Relaxed crystal structures

LiCaTl (P-6m2), relaxed in r2SCAN:
{"group": "P-6m2", "cell": {"a": 5.007, "c": 10.732}, "sites": [["Li", "1a", 0, 0, 0], ["Li", "2h", "1/3", "2/3", 0.3255], ["Ca", "1f", "2/3", "1/3", 0.5], ["Ca", "2i", "2/3", "1/3", 0.1658], ["Tl", "1c", "1/3", "2/3", 0], ["Tl", "2g", 0, 0, 0.3327]]}

CaAlSi (P-6m2), relaxed in r2SCAN:
{"group": "P-6m2", "cell": {"a": 4.183, "c": 13.23}, "sites": [["Al", "1a", 0, 0, 0], ["Al", "2h", "1/3", "2/3", 0.3515], ["Ca", "1f", "2/3", "1/3", 0.5], ["Ca", "2i", "2/3", "1/3", 0.1688], ["Si", "1c", "1/3", "2/3", 0], ["Si", "2g", 0, 0, 0.3208]]}

CaMgAl (Imma), relaxed in r2SCAN:
{"group": "Imma", "cell": {"a": 5.946, "b": 5.911, "c": 8.298}, "sites": [["Mg", "4a", 0, 0, 0], ["Al", "4d", 0.25, 0.25, 0.75], ["Ca", "4e", 0, 0.25, 0.3801]]}

CaZnAl (Pnma), relaxed in r2SCAN:
{"group": "Pnma", "cell": {"a": 7.312, "b": 4.48, "c": 7.845}, "sites": [["Ca", "4c", 0.0038, 0.25, 0.6998], ["Zn", "4c", 0.2997, 0.25, 0.4064], ["Al", "4c", 0.1798, 0.25, 0.0781]]}

CaGaAl (P-6m2), relaxed in r2SCAN:
{"group": "P-6m2", "cell": {"a": 4.402, "c": 4.072}, "sites": [["Ca", "1a", 0, 0, 0], ["Al", "1d", "1/3", "2/3", 0.5], ["Ga", "1f", "2/3", "1/3", 0.5]]}

CaMgAl (Imma), relaxed in PBEsol:
{"group": "Imma", "cell": {"a": 5.899, "b": 5.874, "c": 8.257}, "sites": [["Mg", "4a", 0, 0, 0], ["Al", "4d", 0.25, 0.25, 0.75], ["Ca", "4e", 0, 0.25, 0.3805]]}

CaMgSi (Pnma), relaxed in PBEsol:
{"group": "Pnma", "cell": {"a": 7.392, "b": 4.394, "c": 8.241}, "sites": [["Ca", "4c", 0.0191, 0.25, 0.6809], ["Mg", "4c", 0.1448, 0.25, 0.0634], ["Si", "4c", 0.2692, 0.25, 0.3842]]}

CaZnAl (Imma), relaxed in r2SCAN:
{"group": "Imma", "cell": {"a": 5.568, "b": 5.581, "c": 7.819}, "sites": [["Zn", "4a", 0, 0, 0], ["Al", "4d", 0.25, 0.25, 0.75], ["Ca", "4e", 0, 0.25, 0.3751]]}

CaMgIn (Pnma), relaxed in r2SCAN:
{"group": "Pnma", "cell": {"a": 7.731, "b": 4.871, "c": 8.753}, "sites": [["Ca", "4c", 0.011, 0.25, 0.6953], ["In", "4c", 0.2767, 0.25, 0.3909], ["Mg", "4c", 0.1652, 0.25, 0.0665]]}

CaMgCd (Imma), relaxed in PBEsol:
{"group": "Imma", "cell": {"a": 6.093, "b": 6.014, "c": 8.322}, "sites": [["Mg", "4a", 0, 0, 0], ["Cd", "4d", 0.25, 0.25, 0.75], ["Ca", "4e", 0, 0.25, 0.3784]]}

CaGaSn (P63/mmc), relaxed in PBEsol:
{"group": "P6_3/mmc", "cell": {"a": 4.456, "c": 17.278}, "sites": [["Ca", "2a", 0, 0, 0], ["Ca", "2b", 0, 0, 0.25], ["Ga", "4f", "1/3", "2/3", 0.1659], ["Sn", "4f", "1/3", "2/3", 0.6136]]}

CaGaAl (Pnma), relaxed in r2SCAN:
{"group": "Pnma", "cell": {"a": 7.381, "b": 4.479, "c": 7.792}, "sites": [["Ca", "4c", 0.0057, 0.25, 0.6983], ["Ga", "4c", 0.2988, 0.25, 0.4046], ["Al", "4c", 0.1732, 0.25, 0.0822]]}

CaInAl (Pnma), relaxed in r2SCAN:
{"group": "Pnma", "cell": {"a": 7.614, "b": 4.766, "c": 8.18}, "sites": [["Ca", "4c", 0, 0.25, 0.7084], ["In", "4c", 0.3002, 0.25, 0.4115], ["Al", "4c", 0.1893, 0.25, 0.0876]]}

CaGeSi (I41md), relaxed in PBEsol:
{"group": "I4_1md", "cell": {"a": 4.333, "c": 13.666}, "sites": [["Ca", "4a", 0, 0, 0], ["Si", "4a", 0, 0, 0.414], ["Ge", "4a", 0, 0, 0.5855]]}
